Relaxed structures: P-3m1 SrMg2N2(0001) on I-42d CuGaS2(110)

7 cells of SrMg2N2(0001) on 2 of CuGaS2(110), with [1-100] along [1-11]; the film is strained by +4.8% and −4.8% in the plane and +0.4% along its normal. The learned potential PET-MAD placed the film on the substrate, for up to three pairs of terminations. DFT then relaxed up to 6 Å on each side of the interface, with the rest of the substrate held and the rest of the film rigid, and the same atoms of each slab alone.

The interface (24 Cu, 24 Ga, 42 Mg, 42 N, 48 S and 21 Sr atoms), relaxed in r2SCAN+rVV10:
201
Lattice="6.4373 0 0 2.3081 12.1945 0 0 0 56" pbc="T T F"
S 3.248 2.337 7.612
S 7.621 8.434 7.612
S 5.389 5.406 7.936
S 3.324 11.504 7.936
Ga 2.928 0.373 8.456
Cu 5.068 3.237 8.465
Ga 7.301 6.471 8.456
Cu 3.003 9.334 8.465
Cu 2.353 2.87 9.633
Cu 6.726 8.968 9.633
S 6.526 2.283 9.844
S 2.195 5.25 9.811
Ga 4.312 6.092 9.809
S 4.461 8.38 9.844
S 6.568 11.347 9.811
Ga 8.684 12.189 9.809
S 3.263 2.287 11.677
Ga 5.424 3.061 11.687
S 5.42 5.346 11.695
Cu 7.58 6.093 11.673
S 7.636 8.384 11.677
Ga 3.359 9.158 11.687
S 3.355 11.443 11.695
Cu 5.516 12.19 11.673
Cu 0 0 13.563
S 6.467 2.285 13.565
Ga 2.186 3.049 13.563
S 2.218 5.337 13.562
Cu 4.373 6.097 13.563
S 4.402 8.382 13.565
Ga 6.559 9.146 13.563
S 6.59 11.434 13.562
Ga 3.219 0 15.439
S 3.25 2.288 15.441
Cu 5.405 3.049 15.439
S 5.434 5.334 15.438
Ga 1.154 6.097 15.439
S 7.623 8.385 15.441
Cu 3.34 9.146 15.439
S 3.37 11.431 15.438
Ga 0 0 17.315
S 6.469 2.288 17.313
Cu 2.186 3.049 17.315
S 2.216 5.334 17.317
Ga 4.373 6.097 17.315
S 4.404 8.385 17.313
Cu 6.559 9.146 17.315
S 6.588 11.431 17.317
Cu 3.219 0 19.191
S 3.248 2.285 19.189
Ga 5.405 3.049 19.191
S 5.436 5.337 19.193
Cu 1.154 6.097 19.191
S 7.621 8.382 19.189
Ga 3.34 9.146 19.191
S 3.372 11.434 19.193
Cu 0 0 21.067
S 6.467 2.285 21.068
Ga 2.186 3.049 21.067
S 2.218 5.337 21.065
Cu 4.373 6.097 21.067
S 4.402 8.382 21.068
Ga 6.559 9.146 21.067
S 6.59 11.434 21.065
Ga 3.219 0 22.942
S 3.25 2.288 22.944
Cu 5.405 3.049 22.942
S 5.434 5.334 22.941
Ga 1.154 6.097 22.942
S 7.623 8.385 22.944
Cu 3.34 9.146 22.942
S 3.37 11.431 22.941
Ga 0.015 0.031 24.797
S 6.544 2.311 24.786
S 2.239 5.301 24.806
Ga 4.378 6.097 24.811
S 4.345 8.384 24.824
Cu 6.484 9.177 24.76
S 6.605 11.452 24.82
Cu 2.291 3.007 24.92
S 7.477 8.36 26.64
Ga 3.17 9.162 26.639
S 3.45 11.435 26.633
Ga 5.546 3.039 26.704
S 5.489 5.348 26.695
Cu 1.248 6.086 26.689
Cu 3.33 0.022 26.756
S 3.391 2.309 26.807
Cu 3.93 6.248 27.996
Cu 6.134 0.097 28.117
S 6.777 2.23 28.483
S 4.131 8.425 28.558
Ga 6.434 8.893 28.623
S 2.059 5.293 28.661
S 6.555 11.332 28.66
Ga 2.63 3.071 28.892
N 6.928 8.3 30.293
N 3.638 2.95 30.464
Mg 5.872 3.106 30.596
Mg 7.125 6.275 30.614
Mg 4.159 0.946 30.724
Mg 3.8 5.116 30.736
Mg 2.551 8.406 30.66
Mg 6.773 10.284 30.93
Mg 3.205 11.835 31.009
N 5.804 4.963 31.601
N 6.141 1.335 31.739
N 2.597 6.537 31.793
N 2.273 10.169 31.83
N 5.352 11.757 31.812
Sr 1.804 1.347 33.272
Sr 1.435 4.851 33.267
Sr 4.616 6.533 33.318
Sr 4.96 3.027 33.372
Sr 7.834 8.273 33.387
Sr 4.301 10.096 33.362
Sr 7.465 11.803 33.416
N 0.668 3.131 35.115
N 3.773 4.862 35.103
N 6.854 6.595 35.12
N 3.49 8.342 35.142
N 3.265 11.846 35.141
N 4.031 1.411 35.161
N 6.594 10.075 35.165
Mg 6.158 1.343 35.7
Mg 2.787 3.089 35.68
Mg 5.879 4.827 35.692
Mg 2.535 6.543 35.682
Mg 5.615 8.307 35.689
Mg 2.267 10.057 35.708
Mg 5.36 11.807 35.688
Mg 4.044 1.408 37.348
Mg 0.695 3.15 37.348
Mg 3.784 4.892 37.348
Mg 6.872 6.634 37.348
Mg 3.523 8.376 37.348
Mg 6.612 10.118 37.348
Mg 3.263 11.861 37.348
N 6.16 1.365 37.911
N 2.811 3.107 37.911
N 5.9 4.849 37.911
N 2.551 6.591 37.911
N 5.639 8.333 37.911
N 2.291 10.075 37.911
N 5.379 11.818 37.911
Sr 1.879 1.381 39.702
Sr 4.968 3.123 39.702
Sr 1.619 4.865 39.702
Sr 4.708 6.607 39.702
Sr 7.796 8.349 39.702
Sr 4.447 10.091 39.702
Sr 7.536 11.833 39.702
N 4.037 1.396 41.492
N 0.689 3.138 41.492
N 3.777 4.88 41.492
N 6.866 6.622 41.492
N 3.517 8.364 41.492
N 6.606 10.107 41.492
N 3.257 11.848 41.492
Mg 6.154 1.353 42.055
Mg 2.805 3.095 42.055
Mg 5.894 4.837 42.055
Mg 2.545 6.579 42.055
Mg 5.633 8.322 42.055
Mg 2.285 10.064 42.055
Mg 5.373 11.806 42.055
Mg 4.044 1.408 43.709
Mg 0.695 3.15 43.709
Mg 3.784 4.892 43.709
Mg 6.872 6.634 43.709
Mg 3.523 8.376 43.709
Mg 6.612 10.118 43.709
Mg 3.263 11.861 43.709
N 6.164 1.367 44.261
N 2.815 3.11 44.261
N 5.904 4.852 44.261
N 2.555 6.594 44.261
N 5.644 8.336 44.261
N 2.295 10.078 44.261
N 5.384 11.82 44.261
Sr 1.92 1.415 46.064
Sr 5.008 3.157 46.064
Sr 1.66 4.899 46.064
Sr 4.748 6.641 46.064
Sr 7.837 8.383 46.064
Sr 4.488 10.126 46.064
Sr 7.577 11.868 46.064
N 4.085 1.434 47.838
N 0.736 3.176 47.838
N 3.825 4.918 47.838
N 6.913 6.66 47.838
N 3.564 8.402 47.838
N 6.653 10.144 47.838
N 3.304 11.886 47.838
Mg 6.223 1.413 48.427
Mg 2.874 3.156 48.427
Mg 5.963 4.898 48.427
Mg 2.614 6.64 48.427
Mg 5.702 8.382 48.427
Mg 2.354 10.124 48.427
Mg 5.442 11.866 48.427

The strained slab of P-3m1 SrMg2N2(0001) alone (42 Mg, 42 N and 21 Sr atoms), relaxed in r2SCAN+rVV10:
105
Lattice="6.4373 0 0 2.3081 12.1945 0 0 0 30.72" pbc="T T F"
Mg 4.003 1.35 6.643
Mg 0.654 3.092 6.643
Mg 3.743 4.834 6.643
Mg 6.831 6.576 6.644
Mg 3.482 8.319 6.643
Mg 6.571 10.06 6.643
Mg 3.222 11.802 6.643
N 6.142 1.329 7.234
N 2.793 3.072 7.234
N 5.882 4.813 7.233
N 2.534 6.556 7.235
N 5.622 8.298 7.234
N 2.273 10.04 7.233
N 5.362 11.782 7.234
Sr 1.877 1.355 9
Sr 4.966 3.098 9.002
Sr 1.617 4.839 9.001
Sr 4.703 6.583 9
Sr 7.795 8.323 9.001
Sr 4.447 10.066 9.002
Sr 7.535 11.808 9.002
N 4.066 1.397 10.79
N 0.717 3.139 10.79
N 3.806 4.881 10.79
N 6.894 6.623 10.79
N 3.545 8.365 10.79
N 6.634 10.107 10.79
N 3.285 11.849 10.79
Mg 6.184 1.357 11.353
Mg 2.835 3.099 11.353
Mg 5.923 4.842 11.353
Mg 2.575 6.583 11.353
Mg 5.664 8.325 11.353
Mg 2.315 10.067 11.353
Mg 5.403 11.81 11.353
Mg 4.086 1.425 13.006
Mg 0.737 3.167 13.006
Mg 3.826 4.909 13.006
Mg 6.915 6.651 13.006
Mg 3.566 8.393 13.006
Mg 6.654 10.135 13.006
Mg 3.306 11.877 13.006
N 6.202 1.382 13.568
N 2.853 3.124 13.568
N 5.942 4.866 13.568
N 2.593 6.608 13.568
N 5.682 8.35 13.568
N 2.333 10.092 13.568
N 5.422 11.834 13.568
Sr 1.921 1.397 15.36
Sr 5.01 3.139 15.36
Sr 1.661 4.881 15.36
Sr 4.75 6.623 15.36
Sr 7.838 8.366 15.36
Sr 4.49 10.108 15.36
Sr 7.578 11.85 15.36
N 4.08 1.413 17.149
N 0.731 3.155 17.149
N 3.82 4.897 17.149
N 6.908 6.639 17.149
N 3.56 8.381 17.149
N 6.648 10.123 17.149
N 3.299 11.865 17.149
Mg 6.196 1.37 17.712
Mg 2.847 3.112 17.712
Mg 5.936 4.854 17.712
Mg 2.587 6.596 17.712
Mg 5.676 8.338 17.712
Mg 2.327 10.08 17.712
Mg 5.416 11.822 17.712
Mg 4.086 1.425 19.366
Mg 0.737 3.167 19.366
Mg 3.826 4.909 19.366
Mg 6.915 6.651 19.366
Mg 3.566 8.393 19.366
Mg 6.654 10.135 19.366
Mg 3.306 11.877 19.366
N 6.206 1.384 19.919
N 2.858 3.126 19.919
N 5.946 4.869 19.919
N 2.598 6.61 19.919
N 5.686 8.353 19.919
N 2.337 10.095 19.919
N 5.426 11.837 19.919
Sr 1.962 1.432 21.722
Sr 5.051 3.174 21.722
Sr 1.702 4.916 21.722
Sr 4.79 6.658 21.722
Sr 7.879 8.4 21.722
Sr 4.53 10.142 21.722
Sr 7.619 11.884 21.722
N 4.127 1.45 23.496
N 0.778 3.192 23.496
N 3.867 4.934 23.496
N 6.955 6.677 23.496
N 3.607 8.419 23.496
N 6.695 10.161 23.496
N 3.346 11.903 23.496
Mg 6.265 1.43 24.085
Mg 2.916 3.172 24.085
Mg 6.005 4.915 24.085
Mg 2.656 6.656 24.085
Mg 5.745 8.399 24.085
Mg 2.396 10.141 24.085
Mg 5.485 11.883 24.085
